Relaxed structures: Fm-3m Co2MnSi(211) on P63/mmc Co(10-10)

1 cell of Co2MnSi(211) on 4 of Co(10-10), with [01-1] along [0001]; the film is strained by +2.2% and +1.6% in the plane and −2.1% along its normal. The learned potential PET-MAD placed the film on the substrate, for up to three pairs of terminations. DFT then relaxed up to 6 Å on each side of the interface, with the rest of the substrate held and the rest of the film rigid, and the same atoms of each slab alone.

The interface (70 Co, 11 Mn and 11 Si atoms), relaxed in r2SCAN+rVV10:
92
Lattice="0 4.0027 0 -9.865 0 0 0 0 38.4" pbc="T T F"
Co -8.632 3.002 7.304
Co -6.166 3.002 7.304
Co -3.699 3.002 7.304
Co -1.233 3.002 7.304
Co -7.399 1.001 8.016
Co -4.933 1.001 8.016
Co -2.466 1.001 8.016
Co 0 1.001 8.016
Co -7.399 3.002 9.44
Co -4.933 3.002 9.44
Co -2.466 3.002 9.44
Co 0 3.002 9.44
Co -8.632 1.001 10.152
Co -6.166 1.001 10.152
Co -3.699 1.001 10.152
Co -1.233 1.001 10.152
Co -8.632 3.002 11.575
Co -6.166 3.002 11.575
Co -3.699 3.002 11.575
Co -1.233 3.002 11.575
Co -7.399 1.001 12.287
Co -4.933 1.001 12.287
Co -2.466 1.001 12.287
Co 0 1.001 12.287
Co -9.818 3.002 13.668
Co -7.347 3.002 13.652
Co -4.885 3.002 13.656
Co -2.415 3.002 13.656
Co -8.697 1.001 14.487
Co -6.242 1.001 14.496
Co -3.779 1.001 14.496
Co -1.308 1.001 14.498
Co -8.311 3.002 15.78
Co -5.83 3.002 15.77
Co -3.362 3.002 15.786
Co -0.923 3.002 15.791
Co -9.841 1.001 16.76
Co -7.385 1.001 16.774
Co -4.909 1.001 16.796
Co -2.442 1.001 16.757
Co -9.116 3.002 17.957
Co -6.641 3.002 17.964
Co -4.179 3.002 17.972
Co -1.727 3.002 18.015
Co -5.837 1.001 19.044
Co -0.882 1.001 19.017
Co -8.327 1.001 19.056
Co -3.348 1.001 19.053
Co -5.003 3.002 20.191
Co -0.112 3.002 20.193
Mn -7.492 3.002 20.256
Si -2.569 3.002 20.29
Co -6.653 1.001 21.343
Co -1.709 1.001 21.29
Si -9.122 1.001 21.384
Mn -4.191 1.001 21.357
Co -8.336 3.002 22.496
Si -5.852 3.002 22.5
Co -3.38 3.002 22.487
Mn -0.925 3.002 22.482
Mn -7.507 1.001 23.607
Co -5.047 1.001 23.611
Si -2.569 1.001 23.605
Co -0.106 1.001 23.605
Si -9.166 3.002 24.738
Co -6.691 3.002 24.725
Mn -4.232 3.002 24.732
Co -1.773 3.002 24.735
Co -8.352 1.001 25.86
Si -5.886 1.001 25.86
Co -3.419 1.001 25.86
Mn -0.953 1.001 25.86
Mn -7.53 3.002 26.974
Co -5.064 3.002 26.974
Si -2.597 3.002 26.974
Co -0.131 3.002 26.974
Si -9.174 1.001 28.088
Co -6.708 1.001 28.088
Mn -4.241 1.001 28.088
Co -1.775 1.001 28.088
Co -8.352 3.002 29.202
Si -5.886 3.002 29.202
Co -3.419 3.002 29.202
Mn -0.953 3.002 29.202
Mn -7.53 1.001 30.316
Co -5.064 1.001 30.316
Si -2.597 1.001 30.316
Co -0.131 1.001 30.316
Si -9.174 3.002 31.43
Co -6.708 3.002 31.43
Mn -4.241 3.002 31.43
Co -1.775 3.002 31.43

The strained slab of Fm-3m Co2MnSi(211) alone (22 Co, 11 Mn and 11 Si atoms), relaxed in r2SCAN+rVV10:
44
Lattice="0 4.0027 0 -9.865 0 0 0 0 25.6" pbc="T T F"
Mn -8.599 2.999 7.127
Co -6.078 2.999 7.178
Co -1.285 2.999 7.207
Si -3.67 2.999 7.366
Co -2.762 0.998 8.225
Co -7.739 0.998 8.255
Mn -5.261 0.998 8.251
Si -0.356 0.998 8.302
Co -9.406 2.999 9.404
Si -6.934 2.999 9.401
Mn -2.001 2.999 9.443
Co -4.47 2.999 9.479
Mn -8.578 0.998 10.525
Co -6.115 0.998 10.534
Si -3.632 0.998 10.543
Co -1.178 0.998 10.553
Co -7.768 2.999 11.652
Mn -5.32 2.999 11.687
Co -2.849 2.999 11.694
Si -0.367 2.999 11.668
Co -9.425 0.998 12.8
Si -6.958 0.998 12.8
Co -4.492 0.998 12.8
Mn -2.026 0.998 12.8
Mn -8.603 2.999 13.914
Co -6.136 2.999 13.914
Si -3.67 2.999 13.914
Co -1.204 2.999 13.914
Co -7.781 0.998 15.028
Mn -5.314 0.998 15.028
Co -2.848 0.998 15.028
Si -0.382 0.998 15.028
Co -9.425 2.999 16.142
Si -6.958 2.999 16.142
Co -4.492 2.999 16.142
Mn -2.026 2.999 16.142
Mn -8.603 0.998 17.256
Co -6.136 0.998 17.256
Si -3.67 0.998 17.256
Co -1.204 0.998 17.256
Co -7.781 2.999 18.37
Mn -5.314 2.999 18.37
Co -2.848 2.999 18.37
Si -0.382 2.999 18.37
